Relaxed structures: Fdd2 Ba3P4(010) on Fm-3m MgO(100)

2 cells of Ba3P4(010) on 10 of MgO(100), with [001] along [011]; the film is strained by −0.2% and −4.3% in the plane and +1.7% along its normal. The learned potential PET-MAD placed the film on the substrate, for up to three pairs of terminations. DFT then relaxed up to 6 Å on each side of the interface, with the rest of the substrate held and the rest of the film rigid, and the same atoms of each slab alone.

The interface (30 Ba, 90 Mg, 90 O and 40 P atoms), relaxed in r2SCAN+rVV10:
250
Lattice="5.9181 0 0 0 14.7953 0 0 0 56" pbc="T T F"
Mg 2.956 0 7.446
Mg 5.915 0 7.446
O 1.477 1.479 7.43
O 4.436 1.479 7.43
Mg 2.956 2.959 7.446
Mg 5.915 2.959 7.446
O 1.477 4.438 7.43
O 4.436 4.438 7.43
Mg 2.956 5.918 7.446
Mg 5.915 5.918 7.446
O 1.477 7.398 7.43
O 4.436 7.398 7.43
Mg 2.956 8.877 7.446
Mg 5.915 8.877 7.446
O 1.477 10.357 7.43
O 4.436 10.357 7.43
Mg 2.956 11.836 7.446
Mg 5.915 11.836 7.446
O 1.477 13.316 7.43
O 4.436 13.316 7.43
Mg 1.477 1.479 9.534
Mg 4.436 1.479 9.534
Mg 1.477 4.438 9.534
Mg 4.436 4.438 9.534
Mg 1.477 7.398 9.534
Mg 4.436 7.398 9.534
Mg 1.477 10.357 9.534
Mg 4.436 10.357 9.534
Mg 1.477 13.316 9.534
Mg 4.436 13.316 9.534
O 2.956 -0.001 9.553
O 5.915 -0.001 9.553
O 2.956 2.958 9.553
O 5.915 2.958 9.553
O 2.956 5.918 9.553
O 5.915 5.918 9.553
O 2.956 8.877 9.553
O 5.915 8.877 9.553
O 2.956 11.836 9.553
O 5.915 11.836 9.553
Mg 2.957 0 11.629
Mg 5.916 0 11.629
O 1.478 1.479 11.646
O 4.437 1.479 11.646
Mg 2.957 2.959 11.629
Mg 5.916 2.959 11.629
O 1.478 4.438 11.646
O 4.437 4.438 11.646
Mg 2.957 5.918 11.629
Mg 5.916 5.918 11.629
O 1.478 7.397 11.646
O 4.437 7.397 11.646
Mg 2.957 8.877 11.629
Mg 5.916 8.877 11.629
O 1.478 10.356 11.646
O 4.437 10.356 11.646
Mg 2.957 11.836 11.629
Mg 5.916 11.836 11.629
O 1.478 13.315 11.646
O 4.437 13.315 11.646
O 0 0 13.729
O 2.959 0 13.729
Mg 1.48 1.479 13.729
Mg 4.439 1.479 13.729
O 0 2.959 13.729
O 2.959 2.959 13.729
Mg 1.48 4.439 13.729
Mg 4.439 4.439 13.729
O 0 5.918 13.729
O 2.959 5.918 13.729
Mg 1.48 7.398 13.729
Mg 4.439 7.398 13.729
O 0 8.877 13.729
O 2.959 8.877 13.729
Mg 1.48 10.357 13.729
Mg 4.439 10.357 13.729
O 0 11.836 13.729
O 2.959 11.836 13.729
Mg 1.48 13.316 13.729
Mg 4.439 13.316 13.729
Mg 0 0 15.821
Mg 2.959 0 15.821
O 1.48 1.479 15.821
O 4.439 1.479 15.821
Mg 0 2.959 15.821
Mg 2.959 2.959 15.821
O 1.48 4.439 15.821
O 4.439 4.439 15.821
Mg 0 5.918 15.821
Mg 2.959 5.918 15.821
O 1.48 7.398 15.821
O 4.439 7.398 15.821
Mg 0 8.877 15.821
Mg 2.959 8.877 15.821
O 1.48 10.357 15.821
O 4.439 10.357 15.821
Mg 0 11.836 15.821
Mg 2.959 11.836 15.821
O 1.48 13.316 15.821
O 4.439 13.316 15.821
O 0 0 17.913
O 2.959 0 17.913
Mg 1.48 1.479 17.913
Mg 4.439 1.479 17.913
O 0 2.959 17.913
O 2.959 2.959 17.913
Mg 1.48 4.439 17.913
Mg 4.439 4.439 17.913
O 0 5.918 17.913
O 2.959 5.918 17.913
Mg 1.48 7.398 17.913
Mg 4.439 7.398 17.913
O 0 8.877 17.913
O 2.959 8.877 17.913
Mg 1.48 10.357 17.913
Mg 4.439 10.357 17.913
O 0 11.836 17.913
O 2.959 11.836 17.913
Mg 1.48 13.316 17.913
Mg 4.439 13.316 17.913
Mg 2.96 -0.001 20.005
O 1.477 1.476 20.002
O 4.442 1.479 20.002
Mg 0.002 2.963 20.006
Mg 2.958 2.963 20
O 1.477 4.442 20.01
O 4.441 4.441 20.011
Mg 0.001 5.923 20.017
Mg 2.958 5.922 20.016
O 1.479 7.401 20.024
O 4.438 7.4 20.024
Mg 2.959 8.874 20.024
Mg 5.917 8.878 20.024
O 1.481 10.353 20.021
O 4.436 10.352 20.02
Mg 2.96 11.829 20.018
Mg 5.917 11.83 20.012
O 1.482 13.312 20.012
O 4.436 13.313 20.014
Mg 0 14.788 20.005
O 0.001 0.006 22.094
O 2.96 0.011 22.107
Mg 1.472 1.469 22.089
Mg 4.45 1.466 22.085
O 2.952 2.949 22.055
O 0.009 2.956 22.114
Mg 1.462 4.456 22.12
Mg 4.458 4.457 22.108
O 0.001 5.913 22.126
O 2.955 5.917 22.112
Mg 1.466 7.38 22.144
Mg 4.449 7.385 22.144
O 2.96 8.882 22.148
O 5.913 8.883 22.133
Mg 1.495 10.36 22.136
Mg 4.421 10.36 22.137
O 2.963 11.826 22.135
O 5.912 11.827 22.09
Mg 1.502 13.32 22.107
Mg 4.417 13.313 22.12
Mg 2.986 2.918 24.022
Mg 0.024 11.891 24.079
Mg 5.915 0.008 24.18
O 4.437 1.479 24.204
Mg 5.898 2.963 24.214
O 4.393 4.396 24.191
Mg 2.969 5.928 24.174
Mg 0.012 8.828 24.19
Mg 2.943 8.875 24.239
O 4.463 13.322 24.225
O 1.458 13.353 24.165
Mg 2.966 14.784 24.241
O 1.49 1.501 24.288
O 1.533 4.392 24.284
O 1.485 7.381 24.255
O 4.426 7.405 24.262
O 1.44 10.36 24.285
O 4.473 10.359 24.378
Mg 2.93 11.885 24.435
Mg 5.899 5.886 24.476
Ba 2.468 3.602 26.999
Ba 5.443 10.895 27.039
P 5.458 4.96 27.139
P 2.506 12.176 27.214
P 3.809 0.906 28.427
P 0.875 8.307 28.491
P 3.809 13.383 28.513
P 0.852 6.021 28.564
Ba 3.831 7.067 28.733
Ba 0.869 14.417 28.686
P 2.467 2.058 29.825
P 5.455 9.458 29.887
Ba 5.388 3.403 30.055
Ba 2.458 10.786 30.109
Ba 3.862 14.545 31.622
Ba 0.911 7.135 31.663
P 3.902 5.734 31.819
P 0.943 13.138 31.82
P 5.271 4.607 33.147
P 2.312 12.005 33.147
Ba 2.322 3.459 33.207
Ba 5.281 10.857 33.207
P 5.275 2.306 33.253
P 2.316 9.703 33.253
P 3.918 1.188 34.594
P 0.959 8.585 34.594
Ba 3.888 7.22 34.724
Ba 0.929 14.618 34.724
Ba 5.363 3.52 36.313
Ba 2.404 10.917 36.313
P 2.435 4.889 36.438
P 5.394 12.286 36.438
P 3.79 6.011 37.776
Ba 0.837 7.16 37.828
P 0.831 13.409 37.776
Ba 3.796 14.558 37.828
P 0.826 0.914 37.892
P 3.785 8.312 37.892
P 5.391 2.028 39.237
P 2.432 9.425 39.237
Ba 2.408 3.396 39.357
Ba 5.367 10.794 39.357
Ba 3.889 7.093 40.942
Ba 0.93 14.491 40.942
P 0.958 5.726 41.071
P 3.917 13.124 41.071
P 2.312 4.607 42.413
P 5.271 12.005 42.413
P 2.316 2.306 42.52
Ba 5.281 3.459 42.474
P 5.275 9.703 42.52
Ba 2.322 10.857 42.474
P 0.959 1.195 43.865
P 3.918 8.593 43.865
Ba 0.924 7.186 44.023
Ba 3.883 14.584 44.023
Ba 2.489 3.557 45.563
Ba 5.448 10.955 45.563
P 5.46 4.864 45.83
P 2.501 12.261 45.83
Ba 3.841 7.324 46.891
Ba 0.882 14.721 46.891
P 3.808 0.944 47.157
P 0.872 6.032 47.221
P 0.849 8.342 47.157
P 3.831 13.429 47.221
P 2.51 2.107 48.498
P 5.469 9.504 48.498
Ba 5.513 3.356 48.637
Ba 2.554 10.754 48.637

The strained slab of Fdd2 Ba3P4(010) alone (30 Ba and 40 P atoms), relaxed in r2SCAN+rVV10:
70
Lattice="5.9181 0 0 0 14.7953 0 0 0 35.84" pbc="T T F"
Ba 2.513 3.539 7.072
Ba 5.472 10.936 7.072
P 5.439 4.784 7.268
P 2.48 12.181 7.268
P 3.831 0.874 8.524
P 0.872 8.272 8.524
P 0.839 5.961 8.585
P 3.798 13.359 8.585
Ba 3.829 6.981 8.824
Ba 0.87 14.378 8.824
P 2.485 2.049 9.896
P 5.444 9.447 9.896
Ba 5.417 3.358 10.169
Ba 2.458 10.756 10.169
Ba 0.894 7.126 11.711
Ba 3.853 14.524 11.711
P 3.891 5.713 11.905
P 0.932 13.111 11.905
P 5.258 4.585 13.23
P 2.299 11.983 13.23
P 5.263 2.284 13.337
Ba 2.31 3.437 13.29
P 2.303 9.681 13.337
Ba 5.269 10.835 13.29
P 3.905 1.166 14.678
P 0.946 8.563 14.678
Ba 3.875 7.198 14.807
Ba 0.916 14.596 14.807
Ba 5.351 3.498 16.396
Ba 2.392 10.895 16.396
P 2.422 4.867 16.521
P 5.381 12.264 16.521
P 3.778 5.989 17.859
Ba 0.824 7.138 17.912
P 0.819 13.386 17.859
Ba 3.783 14.536 17.912
P 0.814 0.892 17.976
P 3.773 8.29 17.976
P 5.379 2.006 19.321
P 2.42 9.403 19.321
Ba 2.395 3.374 19.44
Ba 5.354 10.772 19.44
Ba 3.877 7.071 21.025
Ba 0.918 14.469 21.025
P 0.946 5.704 21.154
P 3.905 13.102 21.154
P 2.299 4.585 22.497
P 5.258 11.983 22.497
P 2.303 2.284 22.603
Ba 5.269 3.437 22.557
P 5.263 9.681 22.603
Ba 2.31 10.835 22.557
P 0.947 1.173 23.948
P 3.906 8.57 23.948
Ba 0.912 7.164 24.106
Ba 3.871 14.562 24.106
Ba 2.477 3.535 25.646
Ba 5.436 10.933 25.646
P 5.447 4.841 25.913
P 2.488 12.239 25.913
Ba 3.828 7.302 26.974
Ba 0.869 14.699 26.974
P 3.795 0.922 27.241
P 0.836 8.32 27.241
P 0.86 6.009 27.304
P 3.819 13.407 27.304
P 2.498 2.084 28.581
P 5.457 9.482 28.581
Ba 5.501 3.334 28.72
Ba 2.542 10.732 28.72
